Relaxed surfaces of ScSbO4 (P2/c)

Miller indices refer to the conventional cell with roughly a = 4.8 Å, b = 5.7 Å, c = 5.2 Å, beta = 91.0°. A slab's termination, or an adsorbate's site, needn't be the most stable one. Unless it was free, the lattice is the bulk crystal's, which may come from another functional.

A (11-1) slab (32 O, 8 Sb and 8 Sc atoms), relaxed in r2SCAN:
48
Lattice="6.8832 0 0 -3.1562 6.7025 0 0 0 26.3669" pbc="T T F"
O 4.738 3.478 7.545
O 0.637 3.337 7.698
O 2.911 1.251 7.881
O 5.826 0.798 8.421
Sc 1.022 1.458 8.387
Sb -0.683 4.478 8.474
O -2.023 5.916 8.509
Sb 4.344 2.043 8.816
Sc 2.856 5.459 8.946
O 0.773 5.493 9.323
O 2.959 3.45 9.621
O -1.18 3.236 9.917
O 1.121 1.486 10.48
O 3.881 1.322 10.677
O 2.979 6.032 10.894
Sb 2.526 2.691 11.39
Sc 0.915 6.044 11.376
O -1.101 5.608 11.55
O 1.098 3.958 11.747
Sb 0.66 0.183 11.932
Sc -0.921 3.501 11.954
O 3.934 3.529 12.404
O 6.146 1.502 12.644
O 2.03 1.38 12.85
O 1.127 6.246 13.517
O 3.893 6.124 13.723
O -0.777 4.097 13.963
Sb 5.653 0.74 14.435
Sc 4.077 4.124 14.413
O 2.058 3.668 14.62
O 4.257 2.018 14.817
Sc 2.241 1.582 14.991
Sb 0.631 4.935 14.977
O 0.177 1.593 15.473
O -0.725 6.304 15.689
O 2.035 6.14 15.887
O 4.336 4.39 16.45
O 0.197 4.176 16.746
O 2.384 2.133 17.043
Sc 0.3 2.167 17.421
Sb -1.188 5.582 17.55
O 0.486 0.125 17.946
O 5.179 1.709 17.858
Sb 3.839 3.148 17.892
Sc 2.135 6.167 17.98
O 0.245 6.375 18.486
O 2.519 4.289 18.669
O -1.581 4.148 18.822

A (010) slab (16 O, 4 Sb and 4 Sc atoms), relaxed in r2SCAN:
24
Lattice="4.7826 0 0 -0.2402 5.1715 0 0 0 24.9045" pbc="T T F"
O 1.094 2.867 7.453
O 3.329 4.89 7.453
Sc -0.06 1.293 7.946
Sb 2.211 3.879 8.629
O 1.285 0.309 9.069
O 3.378 2.277 9.069
O 1.218 2.913 10.21
O 3.204 4.844 10.21
Sb 2.331 1.293 10.574
Sc -0.18 3.879 11.501
O 1.102 0.479 11.813
O 3.561 2.107 11.813
O 0.982 3.065 13.092
O 3.441 4.693 13.092
Sc -0.06 1.293 13.403
Sb 2.211 3.879 14.331
O 1.339 0.327 14.694
O 3.324 2.258 14.694
O 1.165 2.894 15.835
O 3.258 4.863 15.835
Sb 2.331 1.293 16.276
Sc -0.18 3.879 16.959
O 1.214 0.281 17.452
O 3.449 2.305 17.452

A (10-1) slab (24 O, 6 Sb and 6 Sc atoms), relaxed in r2SCAN:
36
Lattice="5.6579 0 0 0 6.8832 0 0 0 24.6541" pbc="T T F"
O 0.625 3.714 7.32
O 3.071 4.136 7.804
O 3.373 1.283 7.922
O 0.683 0.864 8.025
Sb 1.877 2.441 8.003
Sc 1.093 5.582 8.006
O 5.061 5.688 9.119
Sc 4.697 0.883 9.4
Sb 3.749 4.335 9.636
O 2.293 5.815 9.576
O 4.993 2.888 9.941
O 2.174 2.997 9.884
O 0.624 0.73 10.988
O 3.429 0.727 11.275
Sc 0.852 2.718 11.463
O 3.482 4.875 11.545
Sb 1.911 6.251 11.475
O 0.692 4.793 11.797
O 4.966 2.661 12.857
O 2.176 2.579 13.109
Sb 3.746 1.203 13.179
Sc 4.806 4.736 13.191
O 2.229 6.727 13.379
O 5.034 6.724 13.666
O 0.665 4.566 14.713
O 3.484 4.457 14.77
Sb 1.909 3.119 15.018
O 3.365 1.639 15.078
Sc 0.961 6.571 15.254
O 0.597 1.766 15.535
Sc 4.565 1.872 16.649
O 4.975 6.59 16.629
Sb 3.781 5.013 16.652
O 2.284 6.171 16.733
O 2.587 3.318 16.85
O 5.033 3.74 17.334

A (110) slab (24 O, 6 Sb and 6 Sc atoms), relaxed in r2SCAN:
36
Lattice="5.1771 0 0 0.2219 7.4051 0 0 0 25.01" pbc="T T F"
O 1.169 1.528 7.019
O 1.871 5.492 7.115
Sc 1.625 3.48 7.684
Sb 1.344 7.197 7.777
O 4.751 6.752 8.173
O 3.341 2.935 8.3
O 2.07 0.127 9.41
O 0.572 3.842 9.431
Sc 4.081 6.714 10.045
Sb 4.014 3.004 10.078
O 4.757 1.239 10.256
O 3.113 4.836 10.254
O 2.325 2.555 11.087
O 0.637 6.143 11.084
Sc 1.278 0.685 11.306
Sb 1.438 4.399 11.254
O 4.923 3.493 11.837
O 3.221 7.192 11.984
O 2.178 4.536 13.026
O 0.254 0.83 13.173
Sc 3.899 3.638 13.704
Sb 3.961 7.329 13.756
O 2.852 1.768 13.923
O 4.762 5.585 13.926
O 0.42 3.084 14.754
O 2.286 6.892 14.756
Sb 1.163 1.319 14.932
Sc 1.318 5.014 14.965
O 4.605 0.481 15.579
O 3.108 4.196 15.6
O 1.836 1.388 16.71
O 0.648 4.976 16.837
Sb 4.055 4.531 17.233
Sc 3.552 0.843 17.326
O 3.528 6.236 17.895
O 4.008 2.795 17.991
